Relaxed crystal structures

Hf3IrN (Cmcm), relaxed in r2SCAN:
{"group": "Cmcm", "cell": {"a": 3.232, "b": 11.505, "c": 8.74}, "sites": [["Hf", "4c", 0, 0.0536, 0.25], ["Hf", "8f", 0, 0.3693, 0.0574], ["Ir", "4c", 0, 0.7451, 0.25], ["N", "4a", 0, 0, 0]]}

MgNi6ZnN2 (Fm-3m), relaxed in r2SCAN:
{"group": "Fm-3m", "cell": {"a": 7.502}, "sites": [["Mg", "4a", 0, 0, 0], ["Ni", "24d", 0, 0.25, 0.25], ["Zn", "4b", 0.5, 0.5, 0.5], ["N", "8c", 0.25, 0.25, 0.25]]}

Sc4ZrN4 (Cm), relaxed in r2SCAN:
{"group": "Cm", "cell": {"a": 10.153, "b": 4.511, "c": 7.191, "beta": 134.95}, "sites": [["Sc", "2a", 0, 0, 0], ["Zr", "2a", 0.3927, 0, 0.2068], ["Sc", "2a", 0.6107, 0, 0.7996], ["Sc", "2a", 0.1902, 0, 0.5814], ["Sc", "2a", 0.8147, 0, 0.4276], ["N", "2a", 0.7025, 0, 0.606], ["N", "2a", 0.2993, 0, 0.3997], ["N", "2a", 0.1006, 0, 0.8063], ["N", "2a", 0.9009, 0, 0.2025]]}

Ta3GaN (Pm-3m), relaxed in r2SCAN:
{"group": "Pm-3m", "cell": {"a": 4.216}, "sites": [["Ga", "1a", 0, 0, 0], ["N", "1b", 0.5, 0.5, 0.5], ["Ta", "3c", 0, 0.5, 0.5]]}
